Relaxed structures: amorphous In75Ga25 oxide

A learned potential made each cell by melting and quenching, and DFT then relaxed it at 0 K.

A cell of the glass, with its volume free (Ga10In30O60), relaxed in r2SCAN+rVV10:
100
Lattice="10.9257 0 0 0 10.9257 0 0 0 10.9257" pbc="T T T"
O 1.724 4.187 0.528
O 1.609 9.48 0.524
In 3.472 8.461 0.607
In 3.098 2.657 0.701
O 5.536 7.709 0.89
In 5.944 0.462 0.962
O 9.574 2.179 1.058
O 6.69 4.519 1.106
In 9.226 9.245 1.129
O 1.356 1.272 1.188
O 9.394 4.879 1.186
O 10.687 7.697 1.257
In 4.948 5.618 1.416
O 8.084 7.464 1.624
O 4.421 1.521 1.656
O 7.303 10.101 1.814
O 3.132 6.742 1.93
Ga 10.69 1.372 2.362
In 8.275 3.462 2.357
O 3.839 4.013 2.408
O 3.705 9.612 2.388
Ga 6.622 8.124 2.474
In 9.633 6.413 2.611
In 1.612 10.112 2.623
O 10.29 10.484 2.587
O 6.977 1.838 2.658
In 2.244 5.214 3.064
O 5.555 6.704 3.251
In 5.16 2.601 3.412
In 7.561 0.054 3.733
O 9.837 2.366 3.688
O 0.337 5.548 3.68
In 3.661 8.056 3.771
O 1.604 8.445 3.859
O 1.147 0.907 3.971
O 8.557 4.72 4.098
O 9.445 7.82 4.129
O 6.697 9.036 4.064
O 3.793 1.402 4.291
O 3.419 6.093 4.734
Ga 5.282 5.795 4.839
O 5.716 4.019 4.911
In 10.523 3.958 4.886
Ga 2.252 2.02 5.034
O 1.865 3.836 5.012
O 6.324 0.795 5.239
In 0.203 7.988 5.281
In 10.638 0.423 5.447
O 8.731 10.688 5.431
In 7.913 8.199 5.499
O 4.302 9.023 5.493
In 4.447 0.142 5.826
In 7.535 4.455 5.993
O 6.631 6.482 5.973
O 0.683 9.773 6.327
O 0.094 2.25 6.4
In 2.482 5.358 6.51
O 2.794 1.305 6.674
Ga 7.35 0.422 6.806
O 9.612 4.661 6.771
O 1.096 6.872 6.875
O 9.454 7.916 6.862
O 7.57 2.581 7.044
In 5.207 8.111 7.141
O 7.025 9.359 7.153
O 4.245 6.135 7.287
O 5.523 0.754 7.735
In 9.56 2.71 7.825
In 1.649 9.011 7.979
O 3.669 9.254 8.044
O 8.782 0.465 8.143
In 10.203 6.32 8.06
In 1.914 2.209 8.288
O 2.202 4.311 8.298
In 8.898 9.148 8.496
In 5.991 2.563 8.718
O 6.417 4.552 8.739
Ga 5.017 5.711 8.897
O 1.875 0.085 9.081
In 4.04 0.067 9.086
O 5.749 7.405 9.054
O 10.9 8.434 9.083
O 8.581 6.734 9.299
O 0.172 2.232 9.403
O 3.781 2.13 9.6
O 8.833 3.458 9.663
O 0.317 5.707 9.843
Ga 2.24 5.334 9.947
O 2.398 7.275 10.055
In 8.783 1.222 10.234
O 7.852 9.426 10.249
O 6.761 1.513 10.327
Ga 6.291 8.551 10.335
O 4.097 5.119 10.382
In 7.868 5.23 10.451
Ga 0.615 7.578 10.618
O 4.942 9.925 10.612
O 10.078 10.605 10.627
Ga 0.921 0.115 10.655
In 10.661 3.777 10.845
